Relaxed point defects in SrIn2O4 (Pnma)

Each is one defect in a periodic cell, named by the atoms that it adds and removes. Nearby atoms may have rearranged, and its site needn't be the most stable one. Unless it was free, the lattice is the bulk crystal's, which may come from another functional.

Ag in place of one In atom (AgIn23O48Sr12, atomic moments summing to 1.8 μB), relaxed in r2SCAN:
84
Lattice="0 -9.8275 0 -9.8497 0 0 0 0 -11.5315" pbc="T T T"
O -8.656 -7.366 -11.291
O -8.658 -4.095 -11.292
O -8.656 -0.823 -11.291
O -5.728 -7.371 -10.671
O -5.722 -4.095 -10.676
O -5.728 -0.818 -10.671
In -0.802 -7.361 -10.319
In -4.244 -5.735 -10.254
In -0.799 -4.095 -10.312
In -4.244 -2.454 -10.254
In -0.802 -0.829 -10.319
In -4.256 -9.009 -10.245
Sr -7.444 -5.731 -9.782
Sr -7.444 -2.458 -9.783
Sr -7.48 -9.008 -9.7
O -2.888 -7.372 -9.613
O -2.89 -4.095 -9.614
O -2.888 -0.817 -9.613
O -0.211 -9.008 -9.065
O -0.23 -5.732 -9.025
O -0.229 -2.457 -9.025
O -5.144 -9.008 -8.265
O -5.138 -5.733 -8.271
O -5.139 -2.456 -8.272
O -7.799 -7.335 -7.696
O -7.806 -4.094 -7.695
O -7.8 -0.852 -7.694
Sr -2.488 -9.009 -7.532
Sr -2.525 -5.727 -7.541
Sr -2.525 -2.463 -7.54
Ag -9.204 -9.007 -7.058
In -9.153 -5.736 -7.053
In -9.154 -2.452 -7.053
In -5.718 -7.372 -6.985
In -5.722 -4.095 -6.993
In -5.718 -0.816 -6.985
O -0.799 -7.37 -6.621
O -0.791 -4.095 -6.632
O -0.799 -0.817 -6.621
O -3.716 -7.368 -6.012
O -3.728 -4.094 -6.012
O -3.716 -0.821 -6.011
O -6.097 -9.008 -5.516
O -6.112 -5.731 -5.523
O -6.112 -2.458 -5.523
O -9.061 -9.008 -4.88
O -9.057 -5.733 -4.91
O -9.058 -2.456 -4.91
In -4.117 -9.009 -4.542
In -0.68 -7.372 -4.472
In -4.121 -5.733 -4.544
In -0.685 -4.095 -4.489
In -4.121 -2.455 -4.543
In -0.68 -0.816 -4.473
Sr -7.327 -7.371 -4.019
Sr -7.33 -4.094 -4.007
Sr -7.328 -0.817 -4.018
O -2.035 -9.008 -3.836
O -2.032 -5.734 -3.846
O -2.032 -2.455 -3.845
O -4.694 -7.369 -3.258
O -4.696 -4.095 -3.261
O -4.695 -0.82 -3.257
O -9.619 -7.376 -2.505
O -9.627 -4.095 -2.512
O -9.618 -0.814 -2.505
O -6.961 -9.008 -1.936
O -6.962 -5.731 -1.929
O -6.962 -2.458 -1.93
Sr -2.41 -7.371 -1.761
Sr -2.407 -4.095 -1.765
Sr -2.411 -0.819 -1.762
In -5.616 -7.372 -1.284
In -5.611 -4.095 -1.288
In -5.617 -0.816 -1.284
In -9.039 -9.009 -1.214
In -9.049 -5.731 -1.228
In -9.049 -2.458 -1.229
O -4.132 -9.008 -0.858
O -4.131 -5.732 -0.863
O -4.132 -2.456 -0.863
O -1.195 -5.729 -0.251
O -1.194 -2.46 -0.251
O -1.191 -9.01 -0.245

Ag in place of one In atom (AgIn23O48Sr12, charge +2), loosely relaxed in r2SCAN:
84
Lattice="0 -9.8275 0 -9.8497 0 0 0 0 -11.5315" pbc="T T T"
O -8.681 -7.483 -11.38
O -8.681 -0.705 -11.381
O -8.642 -4.096 -11.287
O -5.746 -7.365 -10.657
O -5.717 -4.096 -10.654
O -5.747 -0.824 -10.656
In -0.812 -7.349 -10.28
In -0.783 -4.096 -10.301
In -0.812 -0.841 -10.279
In -4.276 -9.009 -10.229
In -4.233 -5.726 -10.236
In -4.235 -2.463 -10.235
Sr -7.436 -9.008 -9.738
Sr -7.414 -5.72 -9.724
Sr -7.417 -2.471 -9.724
O -2.879 -7.387 -9.644
O -2.859 -4.095 -9.609
O -2.88 -0.803 -9.643
O -0.213 -9.009 -9.071
O -0.151 -5.738 -9.052
O -0.151 -2.451 -9.051
O -5.137 -9.009 -8.256
O -5.131 -5.733 -8.26
O -5.132 -2.456 -8.259
O -7.812 -7.372 -7.682
O -7.805 -4.094 -7.657
O -7.813 -0.818 -7.682
Sr -2.539 -9.008 -7.519
Sr -2.53 -5.729 -7.506
Sr -2.53 -2.461 -7.504
In -9.166 -9.009 -7.059
In -5.722 -7.369 -6.975
In -9.153 -5.737 -7.03
In -5.71 -4.095 -6.968
In -9.155 -2.451 -7.029
In -5.723 -0.82 -6.975
O -0.796 -7.37 -6.654
O -0.797 -0.818 -6.654
O -0.773 -4.095 -6.62
O -3.729 -7.366 -5.975
O -3.718 -4.095 -5.97
O -3.729 -0.822 -5.975
O -6.127 -9.009 -5.519
O -6.123 -5.732 -5.511
O -6.123 -2.457 -5.511
O -9.093 -9.009 -4.906
O -9.092 -5.766 -4.855
O -9.09 -2.423 -4.856
In -4.142 -9.009 -4.534
In -0.717 -7.392 -4.514
In -4.139 -5.736 -4.516
In -0.711 -4.095 -4.474
In -4.139 -2.453 -4.516
In -0.716 -0.798 -4.513
Sr -7.335 -7.378 -4.014
Sr -7.335 -4.094 -4.004
Sr -7.335 -0.81 -4.013
O -2.043 -9.009 -3.824
O -2.027 -5.763 -3.804
O -2.027 -2.426 -3.802
O -4.751 -7.389 -3.232
O -4.696 -4.095 -3.233
O -4.753 -0.801 -3.232
O -9.643 -4.095 -2.503
O -9.566 -7.479 -2.438
O -9.57 -0.711 -2.435
O -7.094 -9.01 -1.855
O -6.98 -5.734 -1.91
O -6.981 -2.456 -1.909
Sr -2.444 -7.361 -1.774
Sr -2.444 -0.83 -1.773
Sr -2.416 -4.095 -1.737
In -5.626 -7.346 -1.255
In -5.617 -4.095 -1.267
In -5.627 -0.845 -1.255
Ag -9.067 -9.008 -1.169
In -9.042 -5.711 -1.227
In -9.042 -2.479 -1.228
O -4.151 -9.009 -0.846
O -4.134 -5.735 -0.844
O -4.134 -2.455 -0.843
O -1.078 -9.009 -0.343
O -1.157 -5.759 -0.246
O -1.157 -2.432 -0.245

Ag in place of one In atom (AgIn23O48Sr12, charge -1, atomic moments summing to 0.9 μB), relaxed in r2SCAN:
84
Lattice="0 -9.8275 0 -9.8497 0 0 0 0 -11.5315" pbc="T T T"
O -8.653 -7.368 -11.294
O -8.659 -4.093 -11.312
O -8.653 -0.818 -11.294
O -5.721 -7.369 -10.668
O -5.712 -4.092 -10.683
O -5.724 -0.816 -10.668
In -0.796 -7.365 -10.311
In -4.232 -5.735 -10.255
In -0.794 -4.095 -10.323
In -4.236 -2.451 -10.255
In -0.797 -0.824 -10.311
In -4.252 -9.008 -10.232
Sr -7.437 -5.72 -9.782
Sr -7.441 -2.458 -9.773
O -2.879 -4.093 -9.653
Sr -7.494 -9.001 -9.63
O -2.88 -7.375 -9.619
O -2.882 -0.815 -9.619
O -0.209 -9.009 -9.042
O -0.23 -5.726 -9.045
O -0.228 -2.463 -9.047
O -5.123 -9.009 -8.259
O -5.083 -5.706 -8.268
O -5.102 -2.473 -8.271
O -7.71 -7.207 -7.783
O -7.737 -0.946 -7.756
O -7.806 -4.086 -7.691
Sr -2.444 -9.019 -7.494
Sr -2.526 -5.72 -7.536
Sr -2.536 -2.484 -7.537
In -9.147 -5.759 -7.061
In -9.164 -2.43 -7.056
Ag -9.228 -9.004 -7.031
In -5.72 -7.356 -7.003
In -5.729 -4.094 -6.99
In -5.726 -0.827 -6.997
O -0.871 -7.261 -6.596
O -0.78 -4.104 -6.634
O -0.902 -0.965 -6.585
O -3.739 -7.369 -6.004
O -3.728 -4.095 -5.99
O -3.748 -0.821 -6.002
O -6.117 -9.005 -5.521
O -6.107 -5.723 -5.51
O -6.109 -2.465 -5.509
O -9.081 -9.013 -4.887
O -9.041 -5.731 -4.897
O -9.042 -2.465 -4.894
In -4.135 -9.008 -4.55
In -0.691 -7.364 -4.489
In -4.122 -5.734 -4.54
In -0.681 -4.096 -4.501
In -4.123 -2.454 -4.538
In -0.696 -0.831 -4.491
Sr -7.337 -7.374 -4.032
Sr -7.331 -4.095 -4.009
Sr -7.341 -0.816 -4.031
O -2.048 -9.01 -3.837
O -2.039 -5.726 -3.821
O -2.042 -2.47 -3.813
O -4.699 -7.371 -3.251
O -4.698 -4.095 -3.252
O -4.701 -0.816 -3.251
O -9.624 -7.38 -2.509
O -9.629 -4.096 -2.513
O -9.626 -0.811 -2.51
O -6.962 -9.007 -1.941
O -6.962 -5.734 -1.927
O -6.962 -2.455 -1.929
Sr -2.408 -7.374 -1.764
Sr -2.406 -4.095 -1.769
Sr -2.409 -0.816 -1.764
In -5.617 -7.375 -1.28
In -5.61 -4.094 -1.289
In -5.619 -0.812 -1.28
In -9.038 -9.009 -1.212
In -9.051 -5.735 -1.235
In -9.051 -2.454 -1.236
O -4.13 -9.008 -0.852
O -4.13 -5.735 -0.866
O -4.132 -2.451 -0.866
O -1.193 -5.735 -0.262
O -1.194 -2.455 -0.263
O -1.189 -9.009 -0.243

Ag in place of one In atom (AgIn23O48Sr12, charge +1, atomic moments summing to 0.9 μB), loosely relaxed in r2SCAN:
84
Lattice="0 -9.8275 0 -9.8497 0 0 0 0 -11.5315" pbc="T T T"
O -8.697 -7.48 -11.394
O -8.693 -0.723 -11.383
O -8.641 -4.098 -11.298
O -5.74 -7.365 -10.669
O -5.722 -4.096 -10.664
O -5.74 -0.826 -10.668
In -0.825 -7.369 -10.299
In -0.785 -4.098 -10.313
In -0.824 -0.825 -10.299
In -4.258 -9.011 -10.237
In -4.239 -5.73 -10.243
In -4.24 -2.462 -10.242
Sr -7.444 -9.009 -9.784
Sr -7.428 -2.463 -9.752
Sr -7.423 -5.727 -9.749
O -2.892 -7.372 -9.606
O -2.867 -4.098 -9.614
O -2.892 -0.821 -9.607
O -0.207 -9.01 -9.053
O -0.163 -5.746 -9.061
O -0.171 -2.45 -9.056
O -5.142 -9.01 -8.267
O -5.144 -5.73 -8.27
O -5.142 -2.462 -8.268
O -7.805 -7.372 -7.697
O -7.805 -4.096 -7.678
O -7.806 -0.821 -7.698
Sr -2.528 -9.01 -7.523
Sr -2.524 -5.734 -7.52
Sr -2.522 -2.46 -7.521
In -9.156 -9.01 -7.067
In -5.719 -7.371 -6.986
In -9.152 -5.74 -7.046
In -5.714 -4.096 -6.978
In -9.152 -2.453 -7.045
In -5.719 -0.821 -6.986
O -0.789 -7.369 -6.65
O -0.771 -4.098 -6.632
O -0.788 -0.822 -6.65
O -3.725 -7.368 -6
O -3.715 -4.096 -5.992
O -3.724 -0.823 -5.999
O -6.116 -9.011 -5.524
O -6.116 -5.734 -5.519
O -6.116 -2.458 -5.518
O -9.069 -9.011 -4.919
O -9.069 -5.757 -4.878
O -9.07 -2.434 -4.878
In -4.129 -9.01 -4.542
In -0.695 -7.387 -4.509
In -4.124 -5.735 -4.535
In -0.691 -4.096 -4.486
In -4.123 -2.456 -4.535
In -0.695 -0.802 -4.509
Sr -7.32 -7.386 -4
Sr -7.324 -4.096 -4.009
Sr -7.32 -0.805 -3.999
O -2.029 -9.01 -3.847
O -2.015 -5.749 -3.829
O -2.014 -2.44 -3.827
O -4.692 -7.373 -3.251
O -4.693 -0.818 -3.251
O -4.69 -4.095 -3.249
O -9.594 -7.456 -2.467
O -9.628 -4.095 -2.512
O -9.591 -0.73 -2.46
O -6.92 -9.01 -1.956
O -6.97 -5.733 -1.92
O -6.97 -2.459 -1.919
Sr -2.424 -7.372 -1.771
Sr -2.412 -4.096 -1.754
Sr -2.425 -0.821 -1.77
In -5.611 -7.368 -1.279
In -5.611 -4.096 -1.278
In -5.611 -0.823 -1.278
Ag -9.09 -9.01 -1.204
In -9.043 -5.724 -1.237
In -9.042 -2.468 -1.235
O -4.13 -5.734 -0.851
O -4.13 -2.457 -0.85
O -4.128 -9.009 -0.843
O -1.167 -5.746 -0.253
O -1.167 -2.448 -0.253
O -1.263 -9.012 -0.223

Au in place of one In atom (AuIn23O48Sr12), relaxed in r2SCAN:
84
Lattice="0 -9.8275 0 -9.8497 0 0 0 0 -11.5315" pbc="T T T"
O -8.65 -7.36 -11.294
O -8.663 -4.074 -11.315
O -8.656 -0.81 -11.288
O -5.698 -7.349 -10.665
O -5.712 -4.066 -10.679
O -5.729 -0.79 -10.668
In -0.783 -7.354 -10.307
In -4.213 -5.721 -10.255
In -0.794 -4.091 -10.326
In -4.258 -2.434 -10.256
In -0.795 -0.837 -10.312
In -4.237 -8.998 -10.239
Sr -7.417 -5.679 -9.837
Sr -7.464 -2.426 -9.77
Sr -7.447 -8.937 -9.665
O -2.879 -4.074 -9.657
O -2.856 -7.389 -9.601
O -2.876 -0.814 -9.609
O -0.109 -9.011 -9
O -0.243 -5.728 -9.027
O -0.21 -2.457 -9.047
O -5.142 -9.014 -8.26
O -4.998 -5.67 -8.25
O -5.212 -2.413 -8.28
O -7.618 -7.08 -7.868
O -7.81 -4.005 -7.695
O -7.937 -0.732 -7.569
Sr -2.515 -9.113 -7.486
Sr -2.493 -5.772 -7.544
Sr -2.607 -2.547 -7.545
Au -9.269 -9.007 -7.055
In -9.069 -5.733 -7.089
In -5.691 -7.326 -7.021
In -5.735 -4.079 -6.992
In -9.253 -2.46 -7.029
In -5.763 -0.789 -6.955
O -0.722 -7.486 -6.66
O -0.789 -4.187 -6.632
O -1.04 -1.114 -6.532
O -3.688 -7.38 -6.007
O -3.738 -4.099 -5.987
O -3.793 -0.828 -5.991
O -6.111 -8.969 -5.517
O -6.105 -5.72 -5.518
O -6.132 -2.45 -5.512
O -9.067 -9.054 -5.024
O -9.057 -5.78 -4.932
O -9.057 -2.494 -4.884
In -4.132 -9.007 -4.536
In -0.682 -7.386 -4.473
In -4.121 -5.731 -4.544
In -0.692 -4.12 -4.495
In -4.131 -2.457 -4.526
In -0.727 -0.884 -4.484
Sr -7.314 -7.374 -4.031
Sr -7.334 -4.104 -4.007
Sr -7.344 -0.826 -4.02
O -2.027 -5.763 -3.85
O -2.026 -9.02 -3.848
O -2.057 -2.502 -3.778
O -4.688 -7.364 -3.253
O -4.706 -4.1 -3.253
O -4.701 -0.811 -3.247
O -9.595 -7.405 -2.528
O -9.625 -4.11 -2.521
O -9.608 -0.793 -2.533
O -6.955 -8.998 -1.939
O -6.958 -5.731 -1.919
O -6.964 -2.449 -1.936
Sr -2.405 -7.373 -1.755
Sr -2.412 -4.093 -1.761
Sr -2.412 -0.814 -1.755
In -5.605 -7.365 -1.28
In -5.607 -4.083 -1.288
In -5.619 -0.805 -1.28
In -9.024 -9.012 -1.202
In -9.048 -5.738 -1.244
In -9.051 -2.451 -1.249
O -4.119 -9 -0.853
O -4.122 -5.727 -0.862
O -4.133 -2.438 -0.864
O -1.183 -5.737 -0.261
O -1.187 -2.449 -0.269
O -1.172 -9.007 -0.197

Au in place of one In atom (AuIn23O48Sr12, charge +2), loosely relaxed in r2SCAN:
84
Lattice="0 -9.8275 0 -9.8497 0 0 0 0 -11.5315" pbc="T T T"
O -8.681 -7.5 -11.394
O -8.679 -0.704 -11.393
O -8.645 -4.102 -11.292
O -5.753 -7.373 -10.664
O -5.723 -4.102 -10.66
O -5.754 -0.83 -10.664
In -0.819 -7.353 -10.282
In -0.786 -4.104 -10.305
In -0.819 -0.853 -10.282
In -4.281 -9.015 -10.239
In -4.239 -5.732 -10.242
In -4.239 -2.47 -10.241
Sr -7.435 -9.015 -9.731
O -2.885 -7.395 -9.651
Sr -7.42 -5.727 -9.73
Sr -7.421 -2.478 -9.73
O -2.885 -0.808 -9.651
O -2.863 -4.102 -9.616
O -0.214 -9.017 -9.084
O -0.153 -5.746 -9.058
O -0.154 -2.46 -9.058
O -5.142 -9.016 -8.264
O -5.137 -5.74 -8.268
O -5.136 -2.463 -8.267
O -7.816 -7.381 -7.687
O -7.807 -4.102 -7.666
O -7.817 -0.823 -7.688
Sr -2.545 -9.016 -7.526
Sr -2.534 -5.737 -7.51
Sr -2.533 -2.469 -7.509
In -9.175 -9.016 -7.063
In -5.725 -7.376 -6.981
In -9.158 -5.744 -7.035
In -5.713 -4.102 -6.974
In -9.159 -2.458 -7.035
In -5.725 -0.828 -6.981
O -0.801 -7.379 -6.662
O -0.802 -0.824 -6.661
O -0.779 -4.103 -6.627
O -3.733 -7.375 -5.982
O -3.72 -4.102 -5.978
O -3.733 -0.828 -5.982
O -6.129 -9.016 -5.526
O -6.126 -5.739 -5.519
O -6.126 -2.464 -5.518
O -9.096 -9.016 -4.908
O -9.096 -5.772 -4.864
O -9.095 -2.432 -4.864
In -4.144 -9.016 -4.539
In -0.72 -7.397 -4.519
In -4.142 -5.742 -4.524
In -0.715 -4.102 -4.483
In -4.142 -2.461 -4.523
In -0.719 -0.806 -4.518
Sr -7.337 -7.382 -4.028
Sr -7.339 -4.101 -4.013
Sr -7.337 -0.821 -4.027
O -2.043 -9.016 -3.824
O -2.03 -5.771 -3.808
O -2.031 -2.433 -3.807
O -4.754 -7.395 -3.238
O -4.698 -4.102 -3.239
O -4.755 -0.808 -3.238
O -9.648 -4.101 -2.511
O -9.558 -7.488 -2.435
O -9.56 -0.716 -2.435
O -7.115 -9.017 -1.875
O -6.983 -5.74 -1.916
O -6.984 -2.463 -1.916
Sr -2.454 -7.366 -1.781
Sr -2.455 -0.839 -1.782
Sr -2.417 -4.102 -1.744
In -5.632 -7.35 -1.263
In -5.619 -4.102 -1.274
In -5.633 -0.853 -1.262
Au -9.069 -9.016 -1.172
In -9.045 -5.71 -1.235
In -9.045 -2.492 -1.236
O -4.162 -9.016 -0.856
O -4.137 -5.741 -0.85
O -4.137 -2.462 -0.849
O -1.075 -9.017 -0.364
O -1.159 -5.769 -0.252
O -1.159 -2.437 -0.251

Au in place of one In atom (AuIn23O48Sr12, charge -2), loosely relaxed in r2SCAN:
84
Lattice="0 -9.8275 0 -9.8497 0 0 0 0 -11.5315" pbc="T T T"
O -8.659 -7.367 -11.332
O -8.671 -4.095 -11.331
O -8.657 -0.83 -11.322
O -5.734 -7.369 -10.678
O -5.719 -4.098 -10.702
O -5.733 -0.832 -10.673
In -0.808 -7.375 -10.337
In -4.245 -5.74 -10.269
In -0.806 -4.089 -10.328
In -4.239 -2.455 -10.264
In -0.811 -0.808 -10.332
In -4.269 -9.01 -10.2
Sr -7.451 -5.72 -9.84
Sr -7.444 -2.478 -9.789
O -2.891 -4.095 -9.681
Sr -7.58 -9.053 -9.608
O -2.903 -7.362 -9.641
O -2.902 -0.822 -9.638
O -0.273 -9 -9.125
O -0.239 -5.721 -9.068
O -0.23 -2.457 -9.071
O -5.188 -9.014 -8.272
O -5.1 -5.707 -8.281
O -5.077 -2.502 -8.275
O -7.672 -7.176 -7.968
O -7.664 -1.036 -7.818
O -7.826 -4.108 -7.693
Sr -2.576 -5.68 -7.565
Sr -2.157 -8.986 -7.473
Sr -2.534 -2.454 -7.547
In -9.212 -5.722 -7.067
In -9.16 -2.356 -7.069
In -5.675 -7.369 -7.01
In -5.752 -4.1 -7
In -5.704 -0.841 -7.008
Au -8.512 -8.497 -6.607
O -0.792 -4.053 -6.644
O -0.898 -0.993 -6.563
O -0.994 -7.08 -6.523
O -3.737 -7.364 -6.009
O -3.742 -4.097 -5.995
O -3.728 -0.832 -6.013
O -6.044 -9.033 -5.476
O -6.114 -5.747 -5.528
O -6.104 -2.476 -5.508
O -9.04 -5.695 -4.883
O -9.024 -2.473 -4.889
O -9.107 -9.068 -4.717
In -4.096 -9.017 -4.564
In -0.696 -7.343 -4.482
In -4.116 -5.742 -4.549
In -0.686 -4.088 -4.515
In -4.12 -2.458 -4.548
In -0.699 -0.852 -4.501
Sr -7.319 -7.368 -3.991
Sr -7.336 -4.099 -4.023
Sr -7.328 -0.833 -4.019
O -2.046 -9.008 -3.832
O -2.052 -5.705 -3.787
O -2.05 -2.481 -3.803
O -4.712 -4.102 -3.267
O -4.697 -7.375 -3.248
O -4.683 -0.825 -3.242
O -9.638 -7.361 -2.513
O -9.636 -4.092 -2.517
O -9.654 -0.836 -2.502
O -6.965 -9.016 -1.947
O -6.964 -5.735 -1.929
O -6.963 -2.457 -1.938
Sr -2.422 -7.374 -1.772
Sr -2.41 -4.095 -1.773
Sr -2.415 -0.82 -1.774
In -5.618 -7.385 -1.275
In -5.611 -4.095 -1.306
In -5.618 -0.813 -1.275
In -9.052 -9.014 -1.239
In -9.066 -5.733 -1.249
In -9.06 -2.456 -1.241
O -4.139 -5.734 -0.879
O -4.137 -2.461 -0.876
O -4.14 -9.013 -0.837
O -1.206 -9.008 -0.319
O -1.206 -5.731 -0.273
O -1.208 -2.457 -0.271

Au in place of one In atom (AuIn23O48Sr12, charge -1, atomic moments summing to 0.9 μB), relaxed in r2SCAN:
84
Lattice="0 -9.8275 0 -9.8497 0 0 0 0 -11.5315" pbc="T T T"
O -8.649 -7.363 -11.295
O -8.661 -4.08 -11.314
O -8.651 -0.813 -11.29
O -5.71 -7.356 -10.666
O -5.709 -4.077 -10.684
O -5.727 -0.805 -10.665
In -0.79 -7.365 -10.31
In -4.219 -5.728 -10.254
In -0.793 -4.093 -10.321
In -4.244 -2.444 -10.257
In -0.796 -0.826 -10.313
In -4.246 -9.003 -10.225
Sr -7.424 -5.688 -9.817
Sr -7.451 -2.436 -9.758
O -2.878 -4.084 -9.66
Sr -7.484 -8.964 -9.63
O -2.872 -7.379 -9.615
O -2.883 -0.818 -9.616
O -0.219 -2.46 -9.05
O -0.199 -9.012 -9.041
O -0.235 -5.726 -9.041
O -5.135 -9.011 -8.261
O -5.026 -5.683 -8.257
O -5.141 -2.455 -8.275
O -7.63 -7.095 -7.856
O -7.808 -4.044 -7.689
O -7.788 -0.892 -7.704
Sr -2.417 -9.076 -7.48
Sr -2.505 -5.753 -7.536
Sr -2.581 -2.53 -7.543
In -9.108 -5.753 -7.072
Au -9.199 -9 -7.016
In -5.697 -7.34 -7.015
In -5.734 -4.09 -6.988
In -9.213 -2.436 -7.041
In -5.735 -0.813 -6.981
O -0.812 -7.324 -6.604
O -0.782 -4.151 -6.632
O -1.007 -1.1 -6.529
O -3.715 -7.377 -6.004
O -3.731 -4.102 -5.984
O -3.772 -0.824 -5.997
O -6.117 -8.989 -5.522
O -6.102 -5.724 -5.51
O -6.112 -2.464 -5.505
O -9.08 -9.033 -4.862
O -9.039 -5.746 -4.902
O -9.039 -2.478 -4.881
In -4.135 -9.009 -4.548
In -0.683 -7.374 -4.474
In -4.119 -5.735 -4.539
In -0.684 -4.104 -4.5
In -4.122 -2.455 -4.531
In -0.704 -0.851 -4.478
Sr -7.331 -7.378 -4.034
Sr -7.331 -4.099 -4.009
Sr -7.34 -0.819 -4.025
O -2.048 -9.013 -3.835
O -2.034 -5.739 -3.825
O -2.05 -2.489 -3.783
O -4.698 -7.37 -3.251
O -4.7 -4.098 -3.25
O -4.704 -0.813 -3.247
O -9.626 -7.381 -2.501
O -9.628 -4.1 -2.513
O -9.631 -0.812 -2.502
O -6.961 -9.002 -1.938
O -6.96 -5.732 -1.92
O -6.962 -2.451 -1.93
Sr -2.408 -7.374 -1.758
Sr -2.407 -4.094 -1.763
Sr -2.411 -0.816 -1.76
In -5.612 -7.371 -1.277
In -5.608 -4.088 -1.289
In -5.62 -0.807 -1.276
In -9.035 -9.01 -1.208
In -9.052 -5.733 -1.236
In -9.051 -2.452 -1.235
O -4.127 -5.731 -0.864
O -4.132 -2.444 -0.867
O -4.129 -9.005 -0.847
O -1.191 -5.734 -0.26
O -1.193 -2.453 -0.262
O -1.187 -9.008 -0.239

Au in place of one In atom (AuIn23O48Sr12, charge +1, atomic moments summing to 0.9 μB), loosely relaxed in r2SCAN:
84
Lattice="0 -9.8275 0 -9.8497 0 0 0 0 -11.5315" pbc="T T T"
O -8.7 -7.483 -11.399
O -8.699 -0.71 -11.398
O -8.641 -4.097 -11.295
O -5.742 -7.365 -10.67
O -5.724 -4.097 -10.665
O -5.743 -0.827 -10.67
In -0.835 -7.369 -10.293
In -0.787 -4.097 -10.312
In -0.834 -0.823 -10.293
In -4.255 -9.011 -10.24
In -4.241 -5.729 -10.242
In -4.242 -2.462 -10.241
Sr -7.442 -9.01 -9.777
Sr -7.426 -5.73 -9.751
Sr -7.428 -2.464 -9.751
O -2.899 -7.369 -9.595
O -2.868 -4.096 -9.614
O -2.899 -0.824 -9.595
O -0.199 -9.01 -9.053
O -0.168 -5.746 -9.06
O -0.168 -2.447 -9.06
O -5.147 -9.011 -8.27
O -5.148 -5.729 -8.27
O -5.148 -2.463 -8.27
O -7.805 -7.371 -7.697
O -7.806 -4.096 -7.68
O -7.806 -0.821 -7.696
Sr -2.53 -9.01 -7.521
Sr -2.523 -5.732 -7.521
Sr -2.523 -2.461 -7.52
In -9.156 -9.01 -7.065
In -5.718 -7.371 -6.988
In -9.151 -5.74 -7.046
In -5.715 -4.096 -6.978
In -9.153 -2.452 -7.046
In -5.719 -0.822 -6.987
O -0.788 -7.37 -6.652
O -0.789 -0.822 -6.652
O -0.771 -4.097 -6.634
O -3.724 -7.369 -6.002
O -3.715 -4.096 -5.993
O -3.724 -0.823 -6.001
O -6.112 -9.011 -5.525
O -6.115 -5.734 -5.52
O -6.115 -2.458 -5.519
O -9.067 -9.01 -4.916
O -9.068 -5.758 -4.879
O -9.069 -2.434 -4.879
In -4.126 -9.01 -4.541
In -0.694 -7.387 -4.511
In -4.121 -5.735 -4.536
In -0.691 -4.097 -4.488
In -4.121 -2.457 -4.535
In -0.694 -0.803 -4.51
Sr -7.314 -7.385 -4.004
Sr -7.323 -4.096 -4.009
Sr -7.314 -0.807 -4.003
O -2.025 -9.01 -3.844
O -2.013 -5.751 -3.828
O -2.012 -2.441 -3.828
O -4.684 -7.37 -3.252
O -4.684 -0.822 -3.252
O -4.689 -4.096 -3.249
O -9.585 -7.458 -2.461
O -9.629 -4.096 -2.514
O -9.587 -0.734 -2.459
O -6.897 -9.01 -1.979
O -6.969 -5.733 -1.919
O -6.969 -2.459 -1.918
Sr -2.425 -7.374 -1.767
Sr -2.409 -4.096 -1.755
Sr -2.425 -0.819 -1.768
In -5.606 -7.367 -1.281
In -5.609 -4.096 -1.278
In -5.607 -0.823 -1.28
Au -9.104 -9.01 -1.204
In -9.042 -5.716 -1.237
In -9.042 -2.475 -1.236
O -4.132 -9.01 -0.844
O -4.126 -5.733 -0.849
O -4.127 -2.459 -0.849
O -1.166 -5.746 -0.252
O -1.166 -2.447 -0.252
O -1.302 -9.011 -0.195

Mo in place of one In atom (In23MoO48Sr12, charge +3), loosely relaxed in r2SCAN:
84
Lattice="0 -9.8275 0 -9.8497 0 0 0 0 -11.5315" pbc="T T T"
O -8.661 -7.588 -11.437
O -8.659 -0.606 -11.437
O -8.629 -4.095 -11.285
O -5.753 -7.368 -10.677
O -5.72 -4.096 -10.675
O -5.753 -0.825 -10.677
In -0.816 -7.355 -10.272
In -0.762 -4.096 -10.296
In -0.814 -0.837 -10.273
In -4.27 -9.011 -10.242
In -4.234 -5.723 -10.244
In -4.234 -2.467 -10.243
Sr -7.411 -9.01 -9.699
O -2.882 -7.385 -9.665
Sr -7.412 -5.725 -9.721
O -2.84 -4.096 -9.656
Sr -7.412 -2.467 -9.722
O -2.88 -0.807 -9.664
O -0.191 -9.01 -9.1
O -0.146 -5.744 -9.065
O -0.146 -2.448 -9.065
O -5.133 -9.011 -8.27
O -5.125 -5.731 -8.274
O -5.124 -2.461 -8.273
O -7.808 -7.374 -7.677
O -7.802 -4.096 -7.663
O -7.809 -0.817 -7.678
Sr -2.546 -9.01 -7.533
Sr -2.527 -5.727 -7.518
Sr -2.526 -2.465 -7.517
In -9.162 -9.01 -7.062
In -5.71 -7.368 -6.99
In -9.149 -5.737 -7.036
In -5.705 -4.096 -6.979
In -9.15 -2.454 -7.036
In -5.711 -0.825 -6.989
O -0.794 -7.378 -6.685
O -0.794 -0.813 -6.684
O -0.768 -4.097 -6.626
O -3.72 -7.368 -5.978
O -3.714 -4.096 -5.971
O -3.721 -0.823 -5.978
O -6.123 -9.01 -5.532
O -6.121 -5.735 -5.525
O -6.12 -2.458 -5.525
O -9.104 -9.01 -4.895
O -9.103 -5.781 -4.855
O -9.102 -2.41 -4.855
In -0.747 -7.388 -4.555
In -0.746 -0.803 -4.554
In -4.14 -9.01 -4.546
In -4.138 -5.736 -4.524
In -0.714 -4.096 -4.485
In -4.138 -2.456 -4.524
Sr -7.318 -7.366 -4.072
Sr -7.317 -0.825 -4.072
Sr -7.337 -4.096 -4.036
O -2.04 -9.01 -3.82
O -2.026 -5.769 -3.795
O -2.025 -2.423 -3.795
O -4.767 -7.393 -3.241
O -4.717 -4.096 -3.238
O -4.765 -0.799 -3.241
O -9.633 -4.095 -2.512
O -9.574 -7.623 -2.396
O -9.577 -0.572 -2.394
O -7.001 -5.767 -1.918
O -7 -2.427 -1.919
O -7.185 -9.012 -1.782
Sr -2.444 -7.373 -1.773
Sr -2.444 -0.821 -1.773
Sr -2.405 -4.097 -1.747
In -5.594 -7.334 -1.262
In -5.61 -4.097 -1.277
In -5.594 -0.861 -1.262
Mo -9.038 -9.008 -1.216
In -9.021 -5.689 -1.227
In -9.021 -2.5 -1.227
O -4.161 -9.011 -0.863
O -4.118 -5.732 -0.855
O -4.117 -2.462 -0.854
O -1.008 -9.011 -0.365
O -1.096 -5.8 -0.276
O -1.098 -2.394 -0.276
